Relaxed crystal structures

Ti3SnH (P4/mmm), relaxed in r2SCAN:
{"group": "P4/mmm", "cell": {"a": 4.234, "c": 4.05}, "sites": [["Ti", "1a", 0, 0, 0], ["Ti", "2e", 0, 0.5, 0.5], ["Sn", "1c", 0.5, 0.5, 0], ["H", "1b", 0, 0, 0.5]]}

TiTcH (P4/mmm), relaxed in r2SCAN:
{"group": "P4/mmm", "cell": {"a": 3.011, "c": 3.549}, "sites": [["Ti", "1a", 0, 0, 0], ["Tc", "1d", 0.5, 0.5, 0.5], ["H", "1b", 0, 0, 0.5]]}

Ti2TcH2 (I4/mmm), relaxed in r2SCAN:
{"group": "I4/mmm", "cell": {"a": 3.142, "c": 10.362}, "sites": [["Tc", "2a", 0, 0, 0], ["Ti", "4e", 0, 0, 0.3561], ["H", "4d", 0, 0.5, 0.25]]}

Ti3Tc2H2 (I4/mmm), relaxed in r2SCAN:
{"group": "I4/mmm", "cell": {"a": 3.139, "c": 16.326}, "sites": [["Ti", "2a", 0, 0, 0], ["Tc", "4e", 0, 0, 0.4066], ["Ti", "4e", 0, 0, 0.1842], ["H", "4d", 0, 0.5, 0.25]]}

Ti3TcH4 (P4/mmm), relaxed in r2SCAN:
{"group": "P4/mmm", "cell": {"a": 3.126, "c": 7.457}, "sites": [["Tc", "1a", 0, 0, 0], ["Ti", "2h", 0.5, 0.5, 0.2002], ["H", "4i", 0, 0.5, 0.3576], ["Ti", "1b", 0, 0, 0.5]]}
